Relaxed structures: amorphous La89Hf11 oxide

A learned potential made each cell by melting and quenching, and DFT then relaxed it at 0 K.

A cell of the glass, with its volume free (Hf4La34O59), relaxed in r2SCAN+rVV10:
97
Lattice="11.6811 0 0 0 11.6811 0 0 0 11.6811" pbc="T T T"
Hf 6.332 3.713 0.008
Hf 1.535 7.876 0.031
La 2.524 2.777 0.121
O 11.354 0.858 0.323
O 8.469 3.134 0.329
La 7.59 0.852 0.52
O 11.625 6.678 0.582
O 6.661 5.635 0.71
O 3.076 6.894 0.796
O 8.19 7.902 0.784
O 9.012 10.598 0.977
O 5.574 11.048 1.201
O 0.912 9.353 1.359
La 10.383 8.395 1.736
La 2.739 10.968 1.746
O 6.14 2.799 1.807
La 0.037 4.844 2.189
La 4.208 5.342 2.183
O 3.37 1.46 2.267
O 2.252 4.085 2.321
O 9.24 5.563 2.299
Hf 7.437 6.637 2.429
O 5.758 7.861 2.372
La 10.576 0.368 2.494
La 7.287 9.881 2.493
O 7.955 0.785 2.803
La 8.111 3.321 3.193
La 5.437 1.099 3.35
O 10.435 2.54 3.366
O 3.255 9.565 3.417
O 6.538 5.244 3.499
O 0.045 7.137 3.502
O 10.244 9.966 3.545
O 1.049 11.652 3.533
O 8.39 7.929 3.675
La 2.053 2.207 4.06
La 0.999 9.16 4.137
O 3.965 6.135 4.346
O 0.152 4.532 4.646
La 4.604 8.339 4.633
O 6.428 10.314 4.551
O 6.412 2.588 4.715
La 9.982 6.431 4.985
O 3.731 0.851 5.34
O 3.227 3.716 5.511
O 8.843 4.476 5.538
La 5.537 4.55 5.575
La 1.937 5.74 5.579
La 9.033 9.85 5.551
La 10.555 2.821 5.739
O 2.417 8.132 5.816
O 11.265 9.252 6.108
O 10.163 0.333 6.165
O 0.995 1.952 6.294
La 5.385 11.311 6.431
O 8.818 7.719 6.638
La 0.652 11.353 6.73
O 4.984 9.076 6.988
O 7.451 0.198 7.291
O 11.15 5.949 7.304
La 3.091 2.301 7.43
O 6.401 5.922 7.392
O 5.147 3.363 7.625
O 2.745 5.883 7.79
La 8.695 5.097 7.914
O 9.115 2.527 7.97
Hf 9.346 0.406 8.076
La 6.778 8.042 8.139
La 2.975 8.247 8.17
La 10.876 8.18 8.238
O 9.364 10.042 8.235
O 4.597 0.639 8.39
O 1.35 9.989 8.41
La 6.733 2.089 8.638
O 11.29 0.651 8.832
La 4.582 5.07 9.146
O 2.523 3.499 9.424
La 0.81 5.114 9.355
O 8.687 7.223 9.489
O 4.857 7.313 9.506
O 10.172 4.657 9.732
O 7.025 4.293 9.819
O 1.339 7.305 9.775
O 8.592 0.569 10.025
O 6.319 9.602 10.238
La 0.661 10.963 10.501
La 4.643 11.365 10.471
La 10.378 2.427 10.574
La 8.694 9.616 10.564
O 10.972 9.062 10.716
O 5.886 1.817 10.811
O 3.06 9.345 11.145
O 2.627 0.503 11.197
La 8.955 5.791 11.328
O 4.406 4.285 11.538
O 0.441 3.777 11.575
La 5.103 8.102 11.671

A cell of the glass, with its volume free (Hf4La34O59), relaxed in r2SCAN+rVV10:
97
Lattice="11.8088 0 0 0 11.8088 0 0 0 11.8088" pbc="T T T"
O 2.988 9.539 0.014
La 0.73 10.143 0.072
Hf 9.454 7.952 0.241
O 5.222 0.183 0.343
O 2.505 2.258 0.345
O 5.687 4.078 0.483
La 6.888 1.944 0.56
O 2.263 6.682 0.637
O 8.655 9.755 0.711
La 3.319 4.443 1.009
La 10.509 1.343 1.058
O 8.59 3.396 1.331
O 11.044 8.663 1.254
La 6.518 10.251 1.425
O 8.932 6.491 1.463
La 6.575 6.023 1.635
La 0.242 6.503 1.918
La 3.553 1.004 2.023
O 8.43 0.398 2.118
La 3.471 8.322 2.075
O 11.78 11.289 2.144
O 5.887 8.216 2.238
O 11.235 2.907 2.574
O 4.352 6.027 2.564
O 4.189 3.075 2.768
O 1.676 4.665 2.797
La 9.796 10.106 2.841
O 3.365 10.602 3.016
O 5.794 0.812 3.299
O 1.531 7.777 3.441
La 9.427 4.218 3.477
O 7.264 5.274 3.836
O 10.97 5.927 3.818
O 7.324 10.188 3.805
O 1.908 1.397 3.937
Hf 0.952 3.154 3.916
Hf 7.726 0.559 4.008
La 5.681 3.379 4.407
La 1.311 10.922 4.368
O 8.06 2.471 4.505
La 2.924 5.929 4.469
O 9.701 8.739 4.661
La 5.074 10.697 4.675
O 9.549 11.631 4.728
La 6.357 7.251 4.828
O 4.345 8.34 4.942
O 11.222 3.366 5.251
La 11.408 7.566 5.448
O 2.11 3.859 5.528
O 5.041 5.404 5.543
O 6.909 0.05 5.9
O 3.326 11.093 6.012
O 0.484 0.323 6.248
La 10.229 1.518 6.164
O 1.049 9.353 6.185
La 8.608 9.922 6.354
O 4.854 2.584 6.603
La 2.588 1.425 6.764
O 2.469 6.49 6.754
O 10.477 6.001 6.947
O 7.206 7.975 6.924
La 3.085 8.756 6.903
La 0.52 4.419 7.341
La 8.338 5.051 7.284
O 8.462 2.787 7.352
O 10.417 9.065 7.501
La 4.002 4.749 7.598
La 6.548 1.421 7.733
O 9.431 11.796 8.14
O 11.529 2.346 8.189
La 0.096 10.77 8.212
O 2.446 3.181 8.364
O 6.257 5.39 8.424
O 2.405 0.153 8.919
O 6.343 11.29 8.927
La 10.82 7.266 9.003
O 4.212 8.481 9.016
O 0.909 5.9 9.112
O 9.326 4.791 9.239
La 6.481 7.786 9.277
La 9.576 2.179 9.412
O 0.709 8.928 9.722
O 6.813 2.806 10.006
La 1.357 2.002 10.144
O 8.904 8.333 10.112
La 8.28 10.699 10.113
O 4.093 5.226 10.191
La 2.431 7.186 10.214
La 4.363 10.72 10.218
Hf 6.001 4.612 10.339
O 11.645 0.051 10.693
O 7.113 6.111 11.039
O 6.266 9.436 10.969
O 8.638 0.886 11.175
O 11.016 2.932 11.17
O 10.873 6.645 11.359
La 9.572 4.745 11.501

A cell of the glass, with its volume free (Hf5La34O61), relaxed in r2SCAN+rVV10:
100
Lattice="11.8057 0 0 0 11.8057 0 0 0 11.8057" pbc="T T T"
O 5.538 4.449 0.144
O 8.091 5.465 0.269
La 11.646 7.164 0.328
O 11.6 10.026 0.671
La 8.132 7.693 0.823
La 2.432 9.377 0.819
La 0.688 0.43 1.11
O 0.683 5.051 1.129
O 3.245 0.477 1.24
La 8.648 1.239 1.169
La 4.49 2.646 1.248
O 4.079 7.39 1.162
O 6.375 9.732 1.848
O 10.017 7.568 2.085
O 1.23 7.837 2.084
O 6.474 1.886 2.294
La 6.873 4.655 2.276
La 2.575 5.882 2.347
O 8.805 3.293 2.395
O 10.157 0.169 2.721
O 0.431 2.119 2.718
La 11.014 4.062 2.763
O 7.106 6.841 2.846
O 3.535 9.83 2.77
O 4.24 4.245 2.884
La 10.798 9.593 2.957
La 5.057 11.681 2.999
La 5.108 8.132 3.216
O 0.885 11.181 3.39
O 1.326 4.707 3.957
Hf 11.487 0.912 4.215
La 7.672 2.227 4.399
O 3.155 7.265 4.422
O 4.396 1.429 4.534
O 7.263 11.687 4.6
O 10.445 5.335 4.736
O 7.287 4.507 4.844
O 0.141 8.745 4.785
La 2.278 9.813 4.78
O 9.996 2.209 4.854
La 8.445 6.682 4.924
O 4.968 10.253 4.919
La 3.021 3.331 5.092
La 0.741 6.574 5.226
O 8.841 9.142 5.212
O 0.876 2.071 5.505
Hf 6.959 9.9 5.461
O 6.171 7.948 5.585
O 11.155 11.475 5.868
La 11.304 3.741 6.344
La 4.718 0.347 6.605
La 4.073 6.85 6.55
O 1.809 5.031 6.772
O 2.679 10.96 6.843
La 9.071 0.403 6.867
O 7.232 1.89 6.902
O 4.625 4.627 6.888
La 10.893 9.178 6.873
O 3.116 1.991 7.032
O 1.934 8.051 7.084
O 8.003 6.463 7.203
La 6.907 4.32 7.287
O 6.815 10.554 7.303
O 11.124 6.715 7.367
La 1.014 0.811 7.572
O 10.545 2.02 7.558
La 6.875 8.275 8.421
O 9.197 9.003 8.5
O 4.441 7.987 8.591
O 0.094 10.387 8.569
La 1.302 6.288 8.718
La 3.66 3.29 8.794
La 2.51 9.619 8.894
O 0.906 2.811 9.007
O 4.45 0.58 9.094
O 8.654 4.289 9.106
La 9.557 6.462 9.095
O 9.096 0.433 9.182
O 5.978 3.193 9.293
La 6.813 1.048 9.579
O 6.486 6.011 9.57
La 10.085 2.555 9.746
O 2.854 5.141 10.107
O 11.462 5.416 10.169
La 10.15 10.249 10.312
O 1.875 7.962 10.549
Hf 7.106 4.384 10.641
La 4.492 6.811 10.736
O 1.857 11.341 10.689
O 6.615 8.563 10.8
Hf 3.647 0.324 10.964
O 9.8 7.957 10.965
O 3.157 2.348 11.074
O 7.977 2.506 11.087
La 1.119 3.651 11.111
O 4.255 10.067 11.091
O 8.113 10.965 11.551
O 5.67 0.47 11.663
O 10.992 1.887 11.801
Hf 6.22 10.262 11.779

A cell of the glass, with its volume free (Hf4La34O59), relaxed in r2SCAN+rVV10:
97
Lattice="11.7556 0 0 0 11.7556 0 0 0 11.7556" pbc="T T T"
O 2.078 4.223 0.04
O 10.748 4.064 0.096
La 7.818 7.946 0.102
La 4.175 5.332 0.224
La 6.809 0.165 0.323
La 0.617 2.385 0.322
O 6.149 9.791 0.604
O 2.461 6.955 0.822
La 10.622 11.297 0.92
O 5.638 7.13 0.979
O 1.203 0.236 1.182
O 3.146 9.952 1.213
O 8.49 5.772 1.258
O 5.811 4.43 1.477
O 5.089 0.967 1.707
La 1.183 8.619 1.855
O 7.938 2.793 2.02
O 8.433 11.421 2.03
O 10.581 1.72 2.104
O 11.632 6.301 2.051
La 10.016 4.408 2.477
O 7.872 8.366 2.495
O 10.684 9.45 2.459
O 1.576 2.691 2.554
La 2.986 0.384 2.746
La 1.815 4.969 2.821
La 5.507 9.296 2.799
La 6.951 6.089 2.925
La 5.664 2.784 3.098
Hf 8.766 1.393 3.268
Hf 8.925 9.846 3.415
O 1.68 7.766 4.107
O 3.563 4.663 4.183
O 8.918 5.722 4.226
O 4.031 10.473 4.179
La 0.113 1.89 4.297
O 5.673 7.482 4.282
O 9.791 11.651 4.299
O 7.11 1.461 4.403
O 9.627 2.826 4.43
O 0.121 4.676 4.394
O 7.051 10.162 4.386
O 1.278 11.698 4.429
O 4.155 1.709 4.587
La 11.016 7.024 4.551
O 9.579 8.911 5.116
O 5.793 3.988 5.458
La 3.851 6.675 5.487
La 2.011 9.815 5.455
La 5.613 11.729 5.515
Hf 3.844 3.334 5.845
O 1.846 2.65 6.034
La 8.116 3.865 6.013
La 7.382 8.176 6.047
La 10.152 10.993 6.462
La 0.299 4.293 6.82
O 11.587 6.59 6.792
O 2.807 8.23 6.924
O 3.548 11.143 6.909
O 11.225 1.384 7.007
O 3.155 4.976 7.056
O 7.785 6.043 7.145
O 5.382 7.523 7.093
O 6.631 10.189 7.238
O 0.434 10.371 7.434
La 1.777 0.825 7.524
O 7.74 2.188 7.608
O 4.164 2.363 7.616
O 9.947 4.078 7.784
La 4.496 9.452 8.13
O 8.944 8.723 8.173
La 9.663 6.355 8.485
O 9.089 11.435 8.5
La 1.715 7.207 8.592
La 6.035 6.14 8.826
La 9.747 1.893 8.942
La 6.071 1.84 8.963
O 1.011 4.954 9.1
Hf 7.617 10.079 9.08
La 3.029 3.805 9.26
La 10.863 9.786 9.558
O 6.336 8.476 9.742
O 2.162 1.632 9.792
O 11.37 7.479 9.79
O 2.765 9.352 9.759
O 6.111 11.368 9.778
O 3.793 6.47 9.866
O 5.416 3.991 10.126
O 7.96 6.013 10.199
O 11.3 0.43 10.508
O 7.862 1.958 10.586
O 8.775 9.968 10.861
La 1.972 11.204 10.958
La 0.331 5.878 11.443
La 4.278 8.585 11.445
La 7.648 4.064 11.633
O 0.302 9.657 11.601

A cell of the glass, with its volume free (Hf4La34O59), relaxed in r2SCAN+rVV10:
97
Lattice="11.7156 0 0 0 11.7156 0 0 0 11.7156" pbc="T T T"
O 5.821 10.35 0.153
O 8.913 10.953 0.509
O 9.49 4.748 0.573
O 11.556 1.507 0.737
O 0.092 10.129 0.809
La 4.023 0.085 0.994
O 5.027 4.476 0.987
La 7.159 5.366 1.078
O 0.751 7.185 1.081
La 2.751 5.549 1.159
La 9.665 2.526 1.436
O 3.778 7.593 1.421
La 7.474 9.265 1.45
O 3.021 2.216 1.525
O 0.742 4.217 1.515
La 2.005 9.085 1.922
O 9.632 8.266 1.967
La 10.806 5.85 2.299
O 7.49 3.167 2.375
O 5.831 0.635 2.458
La 10.588 10.686 2.74
La 4.951 2.919 2.843
O 8.412 5.892 2.985
O 6.354 7.956 3.143
O 3.401 10.662 3.057
O 9.411 0.942 3.215
La 1.467 2.792 3.245
O 3.143 4.837 3.48
O 0.452 0.756 3.724
O 10.185 3.769 3.689
O 8.02 10.1 3.721
O 0.637 9.591 3.928
Hf 8.12 4.165 4.046
La 4.769 6.455 3.993
La 7.375 0.581 4.236
O 6.107 4.47 4.344
La 5.215 9.785 4.325
O 10.974 6.705 4.487
La 8.505 7.773 4.484
O 3.342 2.134 4.587
O 3.443 8.308 5.03
La 10.495 1.755 5.124
La 1.971 11.365 5.088
O 8.121 2.63 5.466
O 8.485 5.536 5.593
La 0.948 7.866 5.591
O 0.762 3.32 5.75
O 6.305 8.33 6.023
O 5.863 11.387 5.999
La 3.097 4.006 6.121
La 10.728 4.959 6.157
O 4.776 5.72 6.259
O 0.082 0.355 6.367
O 9.039 11.607 6.373
O 9.553 8.925 6.765
La 6.744 4.872 6.936
O 2.183 6.094 6.981
O 0.849 9.671 7.002
La 4.093 7.689 7.348
Hf 10.703 10.646 7.311
O 2.656 0.178 7.416
O 11.359 6.762 7.396
La 7.206 9.906 7.455
O 10.109 3.233 7.648
La 8.425 1.671 7.885
La 4.751 0.832 8.033
La 0.878 1.937 8.032
O 6.252 2.92 8.073
O 3.22 2.961 8.209
O 8.648 6.015 8.395
Hf 9.954 7.739 8.433
O 10.452 0.425 8.613
O 4.538 9.85 8.641
O 7.027 0.069 8.914
O 5.512 6.555 8.919
La 2.126 10.242 9.088
La 1.356 5.956 9.177
O 8.146 8.488 9.228
O 10.883 9.465 9.221
O 2.648 7.88 9.422
O 0.306 3.745 9.682
Hf 7.241 6.738 9.744
O 1.285 0.684 10.005
La 9.75 4.307 9.96
O 10.774 6.644 10.03
La 4.909 3.795 10.108
O 7.219 4.836 10.458
O 4.931 1.537 10.666
O 8.992 1.99 10.739
O 2.853 4.77 10.69
La 10.785 0.027 10.856
La 4.535 8.54 10.949
La 7.093 0.535 11.143
La 1.553 2.655 11.374
O 6.863 7.447 11.59
O 2.943 10.047 11.56
La 10.77 8.32 11.657
